Relaxed structures from a DFT study of the reaction Si (adatom) + Ga (top layer) → Si (top layer) + Ga (adatom) (incorporation of an adatom) on clean GaN(11-20)

They can include metastable forms and reference structures, such as a clean host or a free molecule. Learned potentials proposed many of the starting structures, and made any amorphous part.

A slab (Ga40H16N40Si), relaxed in r2SCAN+rVV10 with the first 32 atoms held:
97
Lattice="11.0051 0 0 0 10.3482 0 0 0 22.5" pbc="T T F"
H 3.844 2.071 6
H 9.347 2.071 6
H 1.658 4.658 6
H 7.161 4.658 6
H 3.844 7.245 6
H 9.347 7.245 6
H 1.658 9.832 6
H 7.161 9.832 6
H 1.394 2.281 6.458
H 6.897 2.281 6.458
H 4.109 4.868 6.458
H 9.611 4.868 6.458
H 1.394 7.455 6.458
H 6.897 7.455 6.458
H 4.109 10.042 6.458
H 9.611 10.042 6.458
Ga 0.917 0 7.284
Ga 6.42 0 7.284
N 0.917 1.949 7.284
N 6.42 1.949 7.284
Ga 4.585 2.587 7.284
Ga 10.088 2.587 7.284
N 4.585 4.536 7.284
N 10.088 4.536 7.284
Ga 0.917 5.174 7.284
Ga 6.42 5.174 7.284
N 0.917 7.123 7.284
N 6.42 7.123 7.284
Ga 4.585 7.761 7.284
Ga 10.088 7.761 7.284
N 4.585 9.71 7.284
N 10.088 9.71 7.284
Ga 3.641 0.034 8.863
Ga 9.16 0.03 8.878
N 3.694 1.976 8.895
N 9.187 1.975 8.887
Ga 1.855 2.605 8.871
Ga 7.358 2.604 8.873
N 1.805 4.555 8.893
N 7.324 4.555 8.894
Ga 3.631 5.194 8.861
Ga 9.156 5.203 8.873
N 3.681 7.141 8.885
N 9.191 7.148 8.895
Ga 1.849 7.797 8.871
Ga 7.368 7.797 8.857
N 1.811 9.739 8.898
N 7.325 9.739 8.893
N 0.917 1.98 10.437
N 4.566 4.564 10.442
Ga 6.383 5.211 10.414
N 6.442 7.152 10.441
Ga 4.598 7.783 10.439
N 4.6 9.728 10.441
Ga 0.897 0.029 10.499
Ga 6.435 0.033 10.47
N 6.442 1.986 10.466
Ga 4.596 2.605 10.5
Ga 10.088 2.609 10.466
N 10.046 4.57 10.477
Ga 0.895 5.198 10.465
N 0.926 7.147 10.45
Ga 10.102 7.798 10.466
N 10.061 9.744 10.472
Ga 3.635 0.029 12.005
N 3.657 7.124 12.045
N 3.677 1.966 12.068
N 9.136 1.979 12.064
Ga 1.847 2.58 12.077
Ga 7.306 2.593 12.137
N 1.841 4.542 12.066
N 7.276 4.598 12.14
Ga 3.643 5.165 12.074
Ga 9.157 5.212 12.128
N 9.181 7.151 12.092
Ga 1.837 7.795 12.088
Ga 7.373 7.771 12.065
N 1.838 9.723 12.057
N 7.348 9.704 12.102
Ga 9.212 0.03 12.157
Si 6.157 5.279 13.259
Ga 6.268 0.177 13.447
Ga 10.262 2.723 13.425
Ga 0.728 5.294 13.441
Ga 4.71 7.875 13.418
N 6.331 6.928 13.496
Ga 10.306 7.937 13.47
N 0.91 1.976 13.593
N 4.722 4.512 13.553
N 0.946 7.101 13.634
N 6.41 1.968 13.66
N 10.053 4.539 13.659
N 4.572 9.708 13.666
N 10.167 9.74 13.673
Ga 0.947 0.085 13.762
Ga 4.59 2.575 13.828
Ga 3.172 0.693 14.845

A slab (Ga40H16N40Si), relaxed in r2SCAN+rVV10 with the first 32 atoms held:
97
Lattice="11.0051 0 0 0 10.3482 0 0 0 22.5" pbc="T T F"
H 3.844 2.071 6
H 9.347 2.071 6
H 1.658 4.658 6
H 7.161 4.658 6
H 3.844 7.245 6
H 9.347 7.245 6
H 1.658 9.832 6
H 7.161 9.832 6
H 1.394 2.281 6.458
H 6.897 2.281 6.458
H 4.109 4.868 6.458
H 9.611 4.868 6.458
H 1.394 7.455 6.458
H 6.897 7.455 6.458
H 4.109 10.042 6.458
H 9.611 10.042 6.458
Ga 0.917 0 7.284
Ga 6.42 0 7.284
N 0.917 1.949 7.284
N 6.42 1.949 7.284
Ga 4.585 2.587 7.284
Ga 10.088 2.587 7.284
N 4.585 4.536 7.284
N 10.088 4.536 7.284
Ga 0.917 5.174 7.284
Ga 6.42 5.174 7.284
N 0.917 7.123 7.284
N 6.42 7.123 7.284
Ga 4.585 7.761 7.284
Ga 10.088 7.761 7.284
N 4.585 9.71 7.284
N 10.088 9.71 7.284
Ga 3.651 0.025 8.876
Ga 9.15 0.02 8.868
N 3.686 1.972 8.892
N 9.192 1.968 8.888
Ga 1.854 2.611 8.874
Ga 7.361 2.598 8.875
N 7.326 4.549 8.89
N 1.806 4.558 8.898
Ga 3.632 5.204 8.857
Ga 9.156 5.212 8.87
N 3.681 7.146 8.886
N 9.194 7.154 8.896
Ga 1.849 7.789 8.875
Ga 7.366 7.802 8.857
N 1.822 9.735 8.889
N 7.311 9.744 8.897
N 4.558 4.56 10.442
Ga 6.382 5.211 10.404
N 6.418 7.147 10.424
N 10.099 9.736 10.437
Ga 0.928 0.028 10.467
Ga 6.402 0.019 10.505
N 0.941 1.982 10.467
N 6.435 1.984 10.466
Ga 4.594 2.603 10.461
Ga 10.103 2.616 10.453
N 10.059 4.564 10.462
Ga 0.898 5.204 10.472
N 0.94 7.15 10.462
Ga 4.579 7.802 10.455
Ga 10.11 7.782 10.498
N 4.559 9.746 10.469
Ga 9.153 0.015 12.029
N 9.164 1.973 12.047
Ga 7.39 7.775 12.02
N 3.674 1.967 12.09
Ga 1.851 2.599 12.119
Ga 7.34 2.553 12.126
N 1.84 4.548 12.092
N 7.287 4.57 12.12
Ga 3.632 5.215 12.055
Ga 9.161 5.212 12.105
N 3.639 7.146 12.064
N 9.189 7.131 12.069
Ga 1.795 7.79 12.135
N 1.847 9.735 12.093
N 7.346 9.704 12.054
Ga 3.706 0.008 12.16
Si 6.204 5.295 13.239
Ga 0.713 0.138 13.43
Ga 4.834 2.669 13.418
Ga 10.262 2.716 13.434
Ga 4.748 7.904 13.423
N 4.745 4.541 13.52
Ga 0.727 5.329 13.462
N 6.358 6.927 13.461
N 10.069 4.523 13.632
N 10.036 9.742 13.611
N 0.927 1.949 13.666
N 6.469 1.92 13.681
N 0.886 7.135 13.661
N 4.683 9.697 13.656
Ga 6.486 0.023 13.808
Ga 10.099 7.738 13.795
Ga 8.443 9.128 14.868
